Relaxed structures from a DFT study of an O vacancy in amorphous In-Ga-Zn oxide (In:Ga:Zn = 5:1:3)

They can include metastable forms and reference structures, such as a clean host or a free molecule. Learned potentials proposed many of the starting structures, and made any amorphous part.

A periodic cell (Ga8In40O95Zn24), relaxed in HSE06:
167
Lattice="12.8931 0 0 0 12.8931 0 0 0 12.8931" pbc="T T T"
O 7.656 3.084 0.141
Zn 11.555 6.424 0.078
O 4.138 9.987 0.182
O 7.263 10.705 0.249
Zn 9.243 1.862 0.385
O 5.833 7.873 0.373
O 12.043 8.414 0.522
In 1.348 4.697 0.688
In 6.25 1.634 0.904
O 12.303 3.101 0.885
O 9.027 8.468 0.941
O 4.32 2.641 0.968
O 3.199 5.885 1.002
In 3.814 7.891 1.188
O 8.263 0.609 1.446
Zn 0.643 7.705 1.442
O 9.68 5.62 1.475
Zn 1.018 11.801 1.606
O 6.16 5.324 1.664
O 12.673 5.845 1.74
Zn 7.134 8.88 1.673
In 10.851 9.806 1.733
Zn 4.499 11.204 1.701
O 1.197 0.841 1.79
O 5.508 12.841 1.839
In 7.97 4.212 1.919
Zn 2.847 1.819 2.029
O 9.667 2.903 2.077
In 4.275 4.448 2.121
Ga 12.536 1.737 2.206
In 7.491 11.678 2.167
O 2.252 3.689 2.32
Ga 9.381 7.23 2.286
In 11.195 4.358 2.398
O 2.067 8.167 2.538
O 5.979 10.198 2.617
O 12.592 10.747 2.597
O 2.726 11.249 2.594
O 11.276 0.523 2.768
O 9.279 10.667 2.816
O 6.55 2.679 2.921
O 4.676 7.84 3.117
O 7.825 7.707 3.167
O 10.71 8.073 3.242
In 9.253 1.161 3.369
O 12.476 3.01 3.614
In 6.194 6.478 3.563
Zn 5.705 0.895 3.736
In 1.468 9.846 3.747
O 3.742 1.402 3.754
Zn 1.237 4.114 3.853
O 7.764 5.064 3.888
O 7.404 12.878 3.985
O 4.444 5.299 4.106
O 10.745 5.355 4.234
In 2.916 7.041 4.233
In 11.691 11.968 4.336
In 2.938 12.429 4.325
Zn 9.383 9.366 4.375
O 1.166 5.872 4.548
In 12.181 6.857 4.48
In 5.197 9.566 4.467
O 0.313 8.587 4.816
O 9.075 2.595 4.937
In 7.098 3.285 4.91
O 1.053 11.618 4.909
O 3.135 9.091 4.959
Zn 8.88 6.054 5.088
O 4.607 11.481 5.114
O 9.797 12.875 5.1
O 7.401 9.965 5.177
O 10.845 10.308 5.299
Zn 10.359 3.928 5.528
Zn 0.013 2.371 5.579
O 1.71 3.257 5.568
O 5.953 7.654 5.64
In 3.63 2.346 5.708
In 8.022 11.867 5.715
O 5.749 1.893 5.793
O 12.259 0.59 5.874
O 8.936 7.787 5.958
O 2.887 0.478 6.241
O 6.702 4.69 6.398
O 3.109 6.678 6.369
Ga 7.349 8.627 6.438
In 5.021 5.893 6.509
In 12.18 9.264 6.483
Zn 2.012 4.998 6.59
O 11.83 7.06 6.59
In 10.295 1.152 6.761
O 11.5 3.026 6.81
O 9.423 5.107 6.782
Zn 2.87 8.62 6.843
O 3.869 4.002 6.938
In 0.966 12.574 6.923
In 4.256 11.826 7.192
O 6.471 12.123 7.181
O 12.511 11.062 7.642
O 9.113 11.794 7.579
O 8.535 2.021 7.685
In 9.95 7.025 7.69
O 1.121 8.673 7.723
O 4.278 9.715 7.709
In 6.467 1.297 7.778
In 7.941 4.315 8.04
Zn 11.942 4.206 8.241
O 0.882 5.118 8.221
O 7.371 9.224 8.164
O 2.312 11.642 8.248
O 10.904 8.83 8.335
O 1.064 1.27 8.395
In 0.01 7.044 8.482
O 4.602 0.581 8.576
Ga 4.618 3.967 8.63
O 5.149 5.736 8.617
In 10.647 10.89 8.614
O 10.934 0.816 8.872
O 6.249 3.167 8.931
In 7.484 11.265 8.912
O 8.363 6.347 9.008
Zn 2.827 1.098 9.145
O 11.184 5.811 9.05
In 1.04 10.233 9.146
Ga 12.567 1.442 9.513
Ga 4.411 9.672 9.5
O 3.297 3.203 9.643
Zn 7.213 7.854 9.557
O 7.265 0.382 9.657
In 9.065 1.408 9.727
O 12.531 3.248 9.985
O 8.704 3.568 9.99
In 1.552 4.341 10.145
O 5.618 10.975 10.228
O 2.569 6.205 10.33
Zn 4.483 6.359 10.31
O 0.305 8.16 10.306
O 5.247 8.194 10.307
O 12.144 10.714 10.311
O 9.395 11.482 10.307
O 2.765 9.847 10.382
Zn 5.324 0.216 10.454
In 9.675 5.462 10.572
O 3.257 0.751 11.094
In 6.905 3.641 11.128
O 7.851 8.941 11.084
O 12.786 0.608 11.16
Ga 1.448 7.165 11.361
In 11.591 9.014 11.428
In 11.119 12.299 11.425
O 5.157 4.764 11.479
O 10.449 7.236 11.53
O 10.138 1.368 11.64
O 5.774 1.792 11.638
Zn 1.638 0.112 11.743
In 3.872 2.767 11.746
O 7.852 5.768 11.766
In 11.373 3.4 11.85
In 5.967 9.562 11.933
O 1.948 3.474 12.018
O 0.363 5.792 11.986
Zn 8.759 10.513 11.957
Zn 8.593 7.531 12.223
Ga 2.524 10.008 12.19
O 10.627 10.672 12.647
O 1.395 11.336 12.646
Zn 6.126 6.014 12.726
O 2.06 8.261 12.701
